Relaxed surfaces of BeSiAs2 (P-42c)

Miller indices refer to the conventional cell with roughly a = 5.3 Å, c = 10.7 Å. A slab's termination, or an adsorbate's site, needn't be the most stable one. Unless it was free, the lattice is the bulk crystal's, which may come from another functional.

A (110) slab (24 As, 12 Be and 12 Si atoms), relaxed in r2SCAN with the first 16 atoms held:
48
Lattice="7.5432 0 0 0 10.6357 0 0 0 23.448" pbc="T T F"
As 5.733 3.991 10.712
As 1.81 9.309 10.712
Be 0 0 10.775
Si 3.772 0 10.775
As 1.81 3.991 10.838
Be 0 5.318 10.775
Si 3.772 5.318 10.775
As 5.733 9.309 10.838
As 0.063 1.327 12.585
As 7.48 6.645 12.585
As 3.708 1.327 12.736
Be 1.886 2.659 12.661
Si 5.657 2.659 12.661
As 3.835 6.645 12.736
Si 1.886 7.977 12.661
Be 5.657 7.977 12.661
As 5.581 3.855 6.757
As 1.962 9.172 6.757
As 1.897 3.884 6.855
As 5.646 9.202 6.855
Be 3.797 4.975 7.414
Be 3.746 10.293 7.414
Si 7.425 4.928 7.452
Si 0.118 10.246 7.452
As 3.87 1.345 8.804
Be 5.671 2.721 8.815
As 3.673 6.663 8.804
Be 1.872 8.038 8.815
Si 1.91 2.661 8.867
Si 5.634 7.979 8.867
As 7.484 1.364 8.964
As 0.059 6.682 8.964
As 1.997 4.039 14.501
As 5.546 9.357 14.501
Si 7.535 0.002 14.571
Be 3.731 0.06 14.617
As 5.592 4.001 14.608
Si 0.008 5.32 14.571
Be 3.812 5.378 14.617
As 1.951 9.319 14.608
Si 1.976 2.28 16.011
Be 5.679 2.316 16.015
Be 1.864 7.634 16.015
Si 5.567 7.598 16.011
As 3.853 1.22 16.636
As 7.538 1.192 16.611
As 0.005 6.51 16.611
As 3.69 6.538 16.636

A (101) slab (48 As, 24 Be and 24 Si atoms), relaxed in r2SCAN:
96
Lattice="10.6676 0 0 0 11.8982 0 0 0 28.1835" pbc="T T F"
As 1.339 0.263 7.243
As 6.374 0.547 7.272
As 3.862 6.639 7.38
Be 4.522 8.727 7.639
Be 2.752 1.749 7.704
As 9.983 7.077 7.663
Si 2.812 10.322 8.062
As 9.37 3.052 8.399
Be 5.079 5.124 8.383
Be 10.478 5.037 8.539
Si 7.585 10.987 8.467
As 6.594 8.932 8.593
As 4.092 3.066 8.694
As 1.073 8.662 8.894
Si 0.093 1.22 9.16
Si 5.381 1.095 9.299
Si 2.707 7.032 9.34
Si 8.193 7.237 9.263
As 6.744 5.392 9.786
As 9.376 11.305 9.929
As 1.339 5.278 10.035
As 3.948 11.21 10.053
Si 8.112 3.521 10.363
Be 5.349 9.539 10.521
Si 2.698 3.485 10.605
Be 10.604 9.491 10.6
As 4.134 7.729 11.099
As 1.321 1.667 11.17
As 6.708 1.746 11.157
As 9.406 7.749 11.208
Be 8.028 0.004 11.704
Be 0.011 5.935 11.748
Be 5.425 5.951 11.659
Be 2.663 11.86 11.721
As 1.336 10.131 12.229
As 6.692 10.141 12.216
As 9.435 4.131 12.263
As 4.176 4.153 12.324
Be 0.003 2.368 12.868
Be 5.394 2.362 12.879
Si 2.706 8.311 12.899
Si 7.991 8.313 12.97
As 4.03 0.633 13.367
As 9.371 0.613 13.405
As 1.272 6.533 13.515
As 6.581 6.506 13.535
Si 8.042 4.723 14.079
Si 2.708 4.755 14.105
Si 0.012 10.671 14.109
Si 5.346 10.706 14.074
As 1.247 2.973 14.648
As 6.605 2.945 14.668
As 9.364 8.845 14.816
As 4.038 8.865 14.778
Si 2.657 1.166 15.214
Si 8.04 1.168 15.285
Be 0.06 7.117 15.304
Be 5.337 7.11 15.316
As 4.101 5.347 15.92
As 9.51 5.326 15.86
As 1.358 11.236 15.967
As 6.67 11.246 15.954
Be 5.345 3.543 16.435
Be 0.091 3.528 16.525
Be 2.694 9.475 16.479
Be 7.997 9.517 16.462
As 4.072 1.729 16.975
As 1.374 7.732 17.026
As 6.655 7.812 17.013
As 9.468 1.75 17.085
Si 8.032 5.994 17.579
Be 5.271 11.886 17.584
Be 0.016 11.838 17.663
Si 2.778 5.958 17.82
As 6.673 4.2 18.149
As 9.282 10.167 18.13
As 4.042 10.072 18.254
As 1.41 4.087 18.397
Si 8.041 2.446 18.844
Si 2.859 2.242 18.92
Si 0.047 8.383 18.885
Si 5.427 8.259 19.023
As 6.407 0.817 19.29
As 9.426 6.413 19.49
As 1.26 0.547 19.59
Be 5.144 4.441 19.644
Si 2.252 10.39 19.717
Be 10.413 4.354 19.801
As 4.036 6.426 19.785
Si 8.145 11.055 20.121
Be 9.856 0.752 20.544
As 4.649 2.401 20.521
Be 8.086 7.729 20.48
As 9.196 2.839 20.804
As 1.04 8.931 20.912
As 6.673 9.215 20.94

A (102) slab (24 As, 12 Be and 12 Si atoms), relaxed in r2SCAN with the first 16 atoms held:
48
Lattice="5.3338 0 0 0 15.0637 0 0 0 23.4336" pbc="T T F"
As 4.009 13.229 10.706
As 4.099 1.852 10.778
Be 0 3.743 10.774
As 4.099 5.634 10.769
Be 0 7.509 10.774
As 4.009 9.321 10.841
Si 0 11.275 10.774
Be 0 15.041 10.774
As 1.325 7.572 12.586
As 1.235 15.04 12.649
Si 2.667 1.855 12.657
As 1.235 3.733 12.664
Si 2.667 5.621 12.657
Be 2.667 9.387 12.657
As 1.325 11.202 12.728
Si 2.667 13.152 12.657
As 3.882 13.104 6.821
As 3.88 1.878 6.851
As 4.004 5.596 6.895
As 3.994 9.415 6.906
Be 4.998 3.724 7.431
Be 4.96 7.505 7.406
Be 4.983 11.299 7.43
Si 4.94 14.966 7.466
Si 2.725 5.634 8.805
Si 2.71 9.389 8.81
As 1.362 11.353 8.823
Be 2.715 13.163 8.826
Si 2.663 1.878 8.869
As 1.267 3.764 8.904
As 1.27 7.505 8.906
As 1.367 14.963 8.977
As 4.07 9.465 14.459
As 4.127 13.153 14.548
As 4.11 1.869 14.553
Be 0.07 3.737 14.609
As 4.011 5.523 14.638
Si 0.017 7.467 14.57
Be 0.041 11.278 14.58
Be 0.016 15.049 14.573
Si 2.278 1.951 15.997
Be 2.312 5.589 16.03
Si 2.34 9.381 15.968
Si 2.309 13.192 15.969
As 1.201 7.467 16.632
As 1.165 0.01 16.674
As 1.178 3.792 16.681
As 1.202 11.279 16.666

A (211) slab (40 As, 20 Be and 20 Si atoms), relaxed in r2SCAN with the first 30 atoms held:
80
Lattice="11.9268 0 0 -4.7707 10.8999 0 0 0 25.3092" pbc="T T F"
As 1.753 0.121 10.632
As 5.283 5.602 10.772
Be 9.541 1.566 11.013
Si 1.193 7.016 11.013
As -0.688 2.999 11.34
As 3.034 8.46 11.387
Si 7.156 4.422 11.595
Si -1.193 9.871 11.595
As 9.029 5.84 11.835
As 5.403 0.422 11.975
Si 1.193 1.827 12.177
Be 4.771 7.277 12.177
As 3.074 3.245 12.433
As 6.508 8.684 12.386
Be -1.193 4.683 12.759
Be 2.385 10.132 12.759
As 8.909 0.643 12.96
As 0.512 6.124 13.1
Be 4.771 2.088 13.341
Si 8.349 7.538 13.341
As 6.468 3.521 13.667
As -1.737 8.982 13.714
Si 2.385 4.944 13.923
Si 5.963 10.393 13.923
As 4.258 6.362 14.162
As 0.632 0.944 14.303
Si 8.349 2.349 14.504
Be 0 7.799 14.504
As 1.737 9.206 14.714
As 10.23 3.767 14.761
As -1.601 10.376 7.019
As 6.652 4.886 7.126
As 0.704 2.358 7.613
As 4.184 7.735 7.567
Si 4.554 4.197 7.713
Si -3.576 9.577 7.658
Si 11.57 0.419 8.021
Be 3.108 5.881 7.98
As 1.835 10.584 8.133
As -1.815 5.148 8.175
Be 8.265 4.04 8.414
Be -0.076 9.449 8.366
Be 2.328 0.982 8.586
Si 5.929 6.573 8.637
As 4.073 2.364 9.006
As 7.843 7.886 9.143
Si -0.187 3.902 9.214
Si 3.495 9.279 9.204
As 1.754 5.267 9.545
As 5.332 10.745 9.711
Si 5.991 1.226 9.81
Be -2.334 6.635 9.779
As -0.655 8.139 10.047
As 7.831 2.7 10.104
Be 3.541 4.152 10.422
Be 7.164 9.598 10.485
Be 5.906 5.171 15.155
Be -2.436 10.617 15.161
As 4.122 1.127 15.356
As 7.659 6.592 15.476
Si 3.535 8.092 15.739
Be -0.125 2.568 15.805
As 1.77 4.035 16.043
As 5.469 9.529 16.089
Si 1.212 10.846 16.248
Si 9.452 5.269 16.341
Si 3.945 3.184 16.458
As -0.596 6.69 16.473
Be 7.467 8.54 16.477
As 7.746 1.415 16.633
Be 9.747 0.613 17.03
Be 1.422 6.039 16.996
As -2.985 9.923 17.339
As 5.445 4.534 17.41
Si -1.075 8.721 17.379
Be 7.316 3.353 17.534
As 10.962 2.175 17.866
As 2.645 7.626 17.91
As 0.964 9.517 18.248
As 9.274 4.027 18.307

A (102) slab (48 As, 24 Be and 24 Si atoms), relaxed in r2SCAN:
96
Lattice="10.6676 0 0 0 15.0637 0 0 0 25.3199" pbc="T T F"
As 1.264 3.647 6.73
As 1.2 7.463 6.755
As 1.228 11.249 6.767
As 1.218 15.061 6.816
Be 2.321 1.84 7.433
Si 2.255 5.507 7.464
Si 2.301 9.334 7.485
Si 2.293 13.157 7.484
As 9.33 1.934 8.639
As 9.34 9.439 8.645
As 9.465 5.634 8.741
As 4.047 1.916 8.815
Be 0.032 3.774 8.796
Be 10.545 7.575 8.85
As 9.327 13.094 8.821
As 4.114 5.599 8.922
As 4.135 9.37 8.916
Be 10.604 11.276 8.896
As 4.103 13.111 8.942
Si 10.599 15.014 8.879
Si 5.332 0.013 9.111
Be 5.185 3.714 9.284
Be 5.161 7.479 9.296
Be 5.169 11.254 9.282
Si 8.194 5.634 10.64
Si 8.183 9.392 10.62
Si 8.169 1.887 10.663
As 1.262 3.742 10.716
As 1.391 11.33 10.659
As 6.783 11.327 10.732
Be 8.137 13.137 10.687
As 6.732 3.763 10.795
As 1.272 7.515 10.766
As 6.733 7.503 10.799
As 1.382 14.983 10.799
Si 2.703 1.865 10.864
Si 2.688 5.616 10.883
Si 2.724 9.389 10.907
Be 2.684 13.155 10.882
As 6.816 14.98 10.863
As 9.458 13.235 12.52
As 9.522 1.852 12.621
Be 0.095 3.739 12.647
As 9.519 5.623 12.631
Be 0.03 7.515 12.634
Si 0.093 11.269 12.631
As 4.072 13.217 12.625
Be 0.114 15.048 12.646
As 4.185 1.864 12.689
Be 5.428 3.747 12.673
As 4.188 5.634 12.699
Be 5.448 7.503 12.674
As 9.406 9.333 12.695
Si 5.427 11.281 12.689
Be 5.364 15.035 12.685
As 4.124 9.315 12.8
Si 8.022 1.87 14.437
Be 8.018 9.395 14.438
Si 8.057 13.162 14.413
As 1.398 3.724 14.525
Si 8.037 5.622 14.456
As 1.482 7.57 14.457
As 6.716 7.567 14.521
As 1.399 15.048 14.521
As 6.596 3.745 14.604
Be 2.804 9.413 14.633
As 1.449 11.223 14.588
As 6.606 15.036 14.554
Si 2.86 1.853 14.68
Si 2.836 5.6 14.657
As 6.725 11.221 14.661
Si 2.849 13.159 14.7
Be 10.495 0.008 16.024
Be 10.519 3.773 16.035
Be 10.503 11.296 16.038
Si 10.666 7.474 16.209
As 9.447 1.888 16.398
Si 5.266 7.536 16.441
As 9.437 9.439 16.378
Be 5.27 11.275 16.424
As 9.468 13.18 16.404
Be 5.366 3.712 16.524
As 9.381 5.571 16.504
As 3.993 9.456 16.499
Be 5.211 14.975 16.47
As 4.131 1.852 16.579
As 3.997 5.553 16.681
As 4.007 13.111 16.675
Si 7.626 9.393 17.836
Si 7.635 13.216 17.835
Si 7.589 1.979 17.856
Be 7.655 5.647 17.886
As 6.551 7.49 18.504
As 6.534 0.023 18.565
As 6.598 3.84 18.59
As 6.561 11.301 18.553
